Relaxed structures from a DFT study of the aqueous cleavage of the Si-Si bond of Si(OSiH3)(SiH3)(OH)-SiH3 (a cluster model of silicon with oxygen) by HF; 3 further explicit waters

They can include metastable forms and fragments. Learned potentials proposed many of the starting structures.

The reactants' complex (1 F, 17 H, 5 O and 4 Si atoms, singlet), relaxed in B3LYP-D4 in a continuum of water:
27
pbc="F F F"
O 0.593 0.822 -0.669
Si 1.546 0.053 0.45
Si 2.378 1.734 1.865
O 0.63 -0.978 1.359
Si -0.876 -1.565 1.673
Si 3.167 -1.263 -0.639
F -2.941 -0.941 -2.16
O -3.618 0.533 -0.391
O -1.621 2.174 0.201
O -0.291 -0.62 -2.706
H -3.227 -0.32 -1.384
H 1.254 2.489 2.483
H 3.196 1.13 2.951
H 3.233 2.686 1.107
H -1.743 -0.49 2.213
H -1.482 -2.104 0.432
H -0.74 -2.647 2.675
H 4.093 -0.415 -1.437
H 2.501 -2.229 -1.556
H 3.967 -2.03 0.353
H -1.242 -0.795 -2.531
H -3.828 0.044 0.42
H -2.872 1.16 -0.151
H -0.795 1.753 -0.139
H -1.687 3.023 -0.263
H 0.135 -1.492 -2.7
H 0.27 0.288 -1.454

The products' complex (1 F, 17 H, 5 O and 4 Si atoms, singlet), relaxed in B3LYP-D4 in a continuum of water:
27
pbc="F F F"
O -0.589 -1.607 -0.2
Si -1.771 -0.584 -0.646
Si -3.068 0.084 1.177
O -1.174 0.683 -1.469
Si -0.644 1.399 -2.861
Si 1.159 2.023 0.663
F -2.738 -1.381 -1.688
O 1.823 -1.524 -1.193
O 2.929 -1.178 1.27
O 0.48 -1.811 2.385
H 0.321 -1.574 -0.645
H -3.582 -1.113 1.891
H -2.244 0.894 2.106
H -4.213 0.898 0.695
H -1.649 1.196 -3.932
H 0.648 0.797 -3.264
H -0.47 2.843 -2.591
H 0.203 3.12 0.376
H 2.243 2.539 1.537
H 0.455 0.921 1.353
H 1.748 1.536 -0.606
H 1.953 -0.719 -1.717
H 3.582 -1.849 1.52
H 2.327 -1.373 -0.35
H 2.109 -1.414 1.771
H 0.154 -1.052 2.893
H 0.006 -1.755 1.526

An intermediate (1 F, 17 H, 5 O and 4 Si atoms, singlet), relaxed in B3LYP-D4 in a continuum of water:
27
pbc="F F F"
O 1.453 0.16 -1.169
Si 0.696 1.208 -0.042
Si -1.549 1.862 -0.363
O 0.275 -0.234 0.961
Si 1.301 -1.392 1.526
Si 1.983 2.286 1.618
F 1.166 2.58 -1.119
O -2.165 -1.855 -1.65
O 0.237 -1.932 -2.255
O -2.097 -1.46 0.83
H 1.877 0.648 -1.891
H -2.472 1.473 0.742
H -1.675 3.338 -0.522
H -2.107 1.253 -1.608
H 1.336 -2.573 0.625
H 2.682 -0.858 1.653
H 0.833 -1.841 2.862
H 1.476 3.674 1.825
H 1.979 1.63 2.958
H 3.412 2.423 1.208
H -2.203 -1.674 -0.617
H -2.562 -1.085 -2.095
H -1.126 -1.888 -1.922
H 0.707 -1.16 -1.823
H 0.639 -2.73 -1.876
H -1.27 -0.914 0.944
H -2.826 -0.938 1.201

An intermediate (1 F, 17 H, 5 O and 4 Si atoms, singlet), relaxed in B3LYP-D4 in a continuum of water:
27
pbc="F F F"
O -0.577 -0.754 1.072
Si -0.903 -1.656 -0.258
Si -3.15 -1.461 -0.863
O 0.095 -1.272 -1.481
Si 1.356 -0.366 -2.055
Si 2.565 -1.09 1.762
F -0.574 -3.204 0.105
O 1.442 2.146 1.551
O -1.561 2.51 -1.296
O -1.035 1.832 1.128
H 0.415 -0.7 1.36
H -3.408 -0.06 -1.284
H -4.021 -1.8 0.29
H -3.439 -2.377 -1.995
H 2.637 -1.004 -1.679
H 1.283 1.002 -1.492
H 1.227 -0.315 -3.529
H 2.652 -2.44 1.071
H 3.904 -0.524 1.324
H 2.942 -1.523 3.169
H -0.752 2.491 -1.834
H 1.687 1.183 1.605
H 1.667 2.515 2.421
H -2.149 1.855 -1.707
H -1.015 0.825 1.135
H -1.245 2.11 0.162
H -0.044 2.077 1.318
